Relaxed structures: R-3m KSmS2(10-14) on Pnnm In4Te3(010)

3 cells of KSmS2(10-14) on 2 of In4Te3(010), with [20-2-1] along [001]; the film is strained by +4.0% and +2.3% in the plane and −1.0% along its normal. The learned potential PET-MAD placed the film on the substrate, for up to three pairs of terminations. DFT then relaxed up to 6 Å on each side of the interface, with the rest of the substrate held and the rest of the film rigid, and the same atoms of each slab alone.

The strained slab of R-3m KSmS2(10-14) alone (21 K, 42 S and 21 Sm atoms), relaxed in r2SCAN+rVV10:
84
Lattice="8.8999 0 0 0 12.8343 0 0 0 32" pbc="T T F"
K 7.407 1.933 7.027
S 4.811 4.072 7.038
K 7.406 6.212 7.027
S 4.811 8.35 7.038
K 7.407 10.489 7.027
S 4.811 12.628 7.038
S 1.104 4.074 7.299
S 1.104 8.352 7.299
S 1.104 12.63 7.299
Sm 3.053 1.933 7.356
Sm 3.054 6.211 7.356
Sm 3.053 10.489 7.356
S 2.874 1.933 10.021
S 2.874 6.211 10.021
S 2.874 10.489 10.021
Sm 0.926 4.072 10.073
K 5.458 4.063 10.102
Sm 0.925 8.35 10.073
K 5.456 8.343 10.103
Sm 0.925 12.628 10.073
K 5.456 12.618 10.103
S 7.957 1.929 10.221
S 7.957 6.207 10.221
S 7.957 10.485 10.221
S 0.894 4.123 12.901
S 0.894 8.402 12.901
S 0.894 12.68 12.901
K 3.471 1.896 13.045
Sm 7.925 1.894 13.044
K 3.471 6.174 13.045
Sm 7.925 6.172 13.044
K 3.471 10.452 13.045
Sm 7.925 10.45 13.044
S 6.051 3.948 13.19
S 6.051 8.226 13.19
S 6.051 12.504 13.19
S 7.803 1.984 15.857
S 7.803 6.263 15.857
S 7.803 10.541 15.857
K 1.48 4.035 16
Sm 5.934 4.033 16
K 1.48 8.313 16
Sm 5.934 8.311 16
K 1.48 12.591 16
Sm 5.934 12.589 16
S 4.06 1.809 16.145
S 4.06 6.087 16.145
S 4.06 10.365 16.145
S 5.812 4.123 18.812
S 5.812 8.402 18.812
S 5.812 12.68 18.812
Sm 3.942 1.894 18.955
K 8.389 1.896 18.955
Sm 3.942 6.172 18.955
K 8.389 6.174 18.955
Sm 3.942 10.45 18.955
K 8.389 10.452 18.955
S 2.069 3.948 19.1
S 2.069 8.226 19.1
S 2.069 12.504 19.1
S 3.885 1.86 21.697
S 3.885 6.138 21.697
S 3.885 10.416 21.697
S 0.156 1.847 21.921
Sm 2.051 3.992 21.855
K 6.428 4.005 21.863
S 0.156 6.125 21.921
Sm 2.051 8.27 21.855
K 6.428 8.283 21.863
S 0.156 10.404 21.921
Sm 2.051 12.548 21.855
K 6.428 12.561 21.863
Sm 8.883 1.847 24.532
Sm 8.883 6.125 24.532
Sm 8.883 10.403 24.532
S 1.892 3.992 24.574
S 1.892 8.27 24.574
S 1.892 12.548 24.574
K 4.513 1.855 24.868
S 7.187 3.986 24.885
K 4.513 6.133 24.868
S 7.187 8.264 24.885
K 4.513 10.411 24.868
S 7.187 12.542 24.885
